Relaxed structures: In0.5625Al0.125Ga0.3125As/In0.625Al0.375P on InP(001)

Each layer is strained to the substrate's lattice, and an alloy is one quasirandom cell.

A superlattice of the two layers (Al9As24Ga9In30P24), relaxed in r2SCAN:
96
Lattice="8.3226 0 0 0 8.3226 0 0 0 34.3405" pbc="T T T"
Ga 0.025 4.183 0.741
Ga 4.14 4.183 0.767
In 0.024 8.303 0.766
Ga 4.135 8.299 0.773
As 6.246 4.167 2.064
As 2.08 4.252 2.141
As 6.134 8.32 2.172
As 2.187 8.221 2.252
In 2.113 2.111 3.648
In 6.197 2.119 3.684
Ga 2.121 6.199 3.652
In 6.208 6.206 3.694
As 0.122 6.24 5.075
As 0.014 2.075 5.163
As 4.041 6.128 5.194
As 4.132 2.185 5.282
In 0.071 4.179 6.686
Al 4.106 4.174 6.689
In 0.077 8.298 6.689
In 4.101 8.3 6.689
As 6.142 4.179 8.032
As 6.25 8.316 8.15
As 2.198 4.168 8.25
As 2.088 0.003 8.369
In 6.209 2.124 9.649
Ga 2.117 2.121 9.671
Al 2.114 6.213 9.66
In 6.206 6.208 9.654
As 0.098 6.137 11.042
As 0.105 2.185 11.072
As 4.057 2.082 11.179
As 4.06 6.244 11.151
Ga 0.059 4.179 12.502
Ga 4.11 4.18 12.515
In 0.053 8.306 12.516
Ga 4.101 8.305 12.529
As 6.247 4.162 13.774
As 6.134 0.003 13.883
As 2.084 4.245 13.94
As 2.184 8.227 14.049
In 6.197 2.119 15.406
Ga 2.123 6.201 15.444
In 6.206 6.207 15.404
In 2.118 2.109 15.458
As 0.092 6.243 16.824
As 8.307 2.072 16.926
As 4.074 6.125 16.945
As 4.171 2.189 17.048
In 0.02 4.186 18.432
In 0.023 8.292 18.449
In 4.139 8.294 18.439
Al 4.138 4.182 18.454
P 2.19 4.168 19.821
P 6.131 4.19 19.756
P 2.084 8.317 19.939
P 6.24 8.3 19.875
In 2.119 2.117 21.347
In 6.204 2.119 21.258
In 6.204 6.207 21.308
In 2.12 6.206 21.36
P 8.29 2.195 22.721
P 8.298 6.13 22.743
P 4.197 2.082 22.839
P 4.188 6.241 22.862
Al 4.2 0.004 24.081
In 8.269 0.006 24.07
Al 4.198 4.158 24.071
Al 8.279 4.158 24.059
P 2.078 4.159 25.205
P 2.185 0.002 25.32
P 6.238 4.161 25.393
P 6.121 0.001 25.507
In 2.117 2.118 26.714
Al 6.208 2.114 26.716
In 2.117 6.205 26.713
Al 6.208 6.209 26.717
P 8.218 2.08 27.992
P 8.217 6.244 27.999
P 4.27 2.192 28.112
P 4.271 6.132 28.118
In 4.207 0.005 29.472
In 8.275 0.005 29.465
Al 4.203 4.158 29.465
In 8.273 4.158 29.461
P 2.188 4.158 30.751
P 2.078 0.005 30.872
P 6.124 4.148 30.862
P 6.244 0.013 30.984
In 2.116 2.12 32.298
In 2.117 6.204 32.283
In 6.203 2.121 32.405
In 6.206 6.203 32.352
P 0.017 6.133 33.728
P 0.034 2.191 33.774
P 4.143 6.24 33.836
P 4.12 2.081 33.883
